Relaxed structures from a DFT study of a vacancy of N next to a vacancy of Si in Si2N2O (Cmc21)

They can include metastable forms, forms that only their symmetry keeps from distorting, and reference structures, such as a clean host or a free molecule. Many lattices were held, and may come from another functional. Learned potentials proposed many of the starting structures, and made any amorphous part.

A supercell with the defect (63 N, 32 O and 63 Si atoms, charge +1, net moment 2 μB), relaxed in HSE06:
158
Lattice="4.4423 8.2515 -9.7118 -4.4423 -8.2515 -9.7118 -13.327 -2.7505 0" pbc="T T T"
N -1.951 -0.675 -18.667
Si -11.777 -3.546 -16.998
Si -7.325 -0.868 -16.999
Si -10.464 -0.804 -17.018
Si -1.59 -0.812 -16.995
O -13.342 -3.874 -16.746
O -8.903 -1.136 -16.715
N -6.915 0.686 -16.355
N -11.418 -2.023 -16.276
N -6.389 -2.096 -16.235
N -2.491 -2.064 -16.242
N -1.991 0.696 -16.247
Si -7.281 0.84 -14.657
Si -10.467 -4.497 -14.556
Si -6.003 -1.923 -14.573
Si -2.857 -1.914 -14.572
Si -11.808 -1.802 -14.624
Si -10.44 0.858 -14.597
Si -1.609 0.863 -14.579
Si -7.307 -4.683 -14.53
O -8.858 1.156 -14.421
O -0.046 1.252 -14.361
O -8.89 -4.344 -14.296
O -4.43 -1.608 -14.323
N -11.433 -3.295 -13.877
N -6.384 2.071 -13.857
N -6.389 -3.423 -13.801
N -2.466 -3.416 -13.818
N -6.913 -0.654 -13.847
N -1.932 -0.662 -13.822
N -10.837 -0.637 -13.831
N -2.534 2.093 -13.814
N -10.957 -5.828 -13.415
Si -11.783 -3.58 -12.244
Si -2.843 -3.567 -12.151
Si -10.441 -0.845 -12.171
Si -7.294 -0.797 -12.166
Si -6.021 1.929 -12.169
Si -7.265 -6.34 -12.078
N -10.974 -5.268 -12.135
Si -5.981 -3.541 -12.138
Si -1.576 -0.822 -12.147
Si -2.888 1.918 -12.143
Si -1.579 4.646 -12.122
Si 1.574 4.65 -12.14
O -8.867 -1.135 -11.956
O -13.317 -3.908 -11.896
O -4.413 -3.846 -11.91
O -4.456 1.588 -11.914
O -0.001 4.32 -11.93
O -8.82 -6.609 -11.557
N -15.278 -7.583 -11.408
N -6.824 -4.823 -11.396
N -11.292 -2.162 -11.401
N -2.474 -2.067 -11.384
N -6.401 -2.042 -11.369
N -10.856 0.634 -11.376
N -6.932 0.695 -11.375
N -1.965 0.673 -11.393
N -6.376 3.427 -11.386
N -2.5 3.407 -11.365
N 1.95 6.156 -11.371
Si -9.861 -5.751 -10.641
Si -11.81 -7.716 -9.907
O -8.99 -4.555 -9.927
Si -7.326 -4.658 -9.77
Si -16.189 -10.18 -9.725
Si -14.896 -7.431 -9.74
Si -5.994 -7.423 -9.708
Si -11.763 -1.922 -9.748
Si -6.055 -1.889 -9.683
Si -2.872 -1.933 -9.717
Si -10.452 0.804 -9.711
Si -1.592 0.818 -9.72
Si -7.301 0.852 -9.694
Si -2.869 3.541 -9.691
Si -6.012 3.58 -9.705
Si -1.542 6.223 -9.658
Si 1.586 6.31 -9.697
O -13.299 -7.154 -9.576
O -0.011 1.173 -9.563
O -4.458 -1.675 -9.459
O -8.883 1.136 -9.482
O -4.437 3.889 -9.454
O -4.427 -7.105 -9.449
O 0.013 6.614 -9.419
N -10.715 -6.476 -9.335
N -11.444 -9.1 -8.957
N -15.256 -8.935 -8.983
N -6.906 -6.142 -8.981
N -11.607 -3.465 -9.002
N -2.465 -3.433 -8.966
N -10.81 -0.719 -8.957
N -1.96 -0.684 -8.954
N -6.929 4.825 -8.951
N -6.566 -3.366 -8.919
N -6.886 -0.607 -8.866
N -2.519 2.033 -8.936
N -6.417 2.099 -8.898
N -1.892 4.72 -8.92
N 1.96 4.797 -8.943
Si -10.467 -6.352 -7.529
Si -7.31 -6.298 -7.317
Si -11.789 -3.582 -7.297
Si -2.901 -3.569 -7.305
Si -6.076 -3.528 -7.261
Si -10.441 -0.828 -7.272
Si -1.606 -0.83 -7.276
Si -2.876 1.914 -7.26
Si 1.593 4.669 -7.267
O -8.898 -6.605 -7.22
Si -7.28 -0.749 -7.182
Si -6.022 1.963 -7.224
Si -1.546 4.632 -7.244
O -4.49 -3.852 -7.128
O -13.357 -3.889 -7.03
O -8.857 -1.077 -7.007
O -4.454 1.64 -7.002
O 0.028 4.331 -6.989
N -10.849 -4.865 -6.662
N -15.312 -7.559 -6.544
N -6.949 -4.804 -6.521
N -11.354 -2.087 -6.531
N -2.528 -2.071 -6.525
N -10.785 0.69 -6.513
N -1.974 0.668 -6.504
N -2.481 3.406 -6.483
N -6.409 3.472 -6.476
N -6.406 -2.023 -6.436
N -6.882 0.752 -6.324
Si -10.479 -4.695 -4.952
Si -7.342 -4.647 -4.856
Si -11.759 -1.928 -4.867
Si -6.018 -1.878 -4.755
Si -2.868 -1.924 -4.844
Si -10.428 0.833 -4.835
Si -1.585 0.821 -4.835
O -8.921 -4.329 -4.697
O -4.435 -1.612 -4.557
Si -7.277 0.886 -4.626
O -0.008 1.167 -4.628
O -8.854 1.185 -4.47
N -11.4 -3.459 -4.146
N -6.446 -3.399 -4.062
N -2.468 -3.423 -4.093
N -10.822 -0.686 -4.115
N -1.937 -0.691 -4.09
N -2.556 2.039 -4.062
N -6.825 -0.572 -3.881
Si -11.75 -3.604 -2.457
Si -1.555 -0.862 -2.422
Si -10.472 -0.847 -2.441
O -13.314 -3.957 -2.2
O -8.903 -1.196 -2.206
Si -7.317 -0.823 -2.216
N -11.401 -2.087 -1.695
N -1.892 0.655 -1.671
N -6.364 -2.118 -1.611
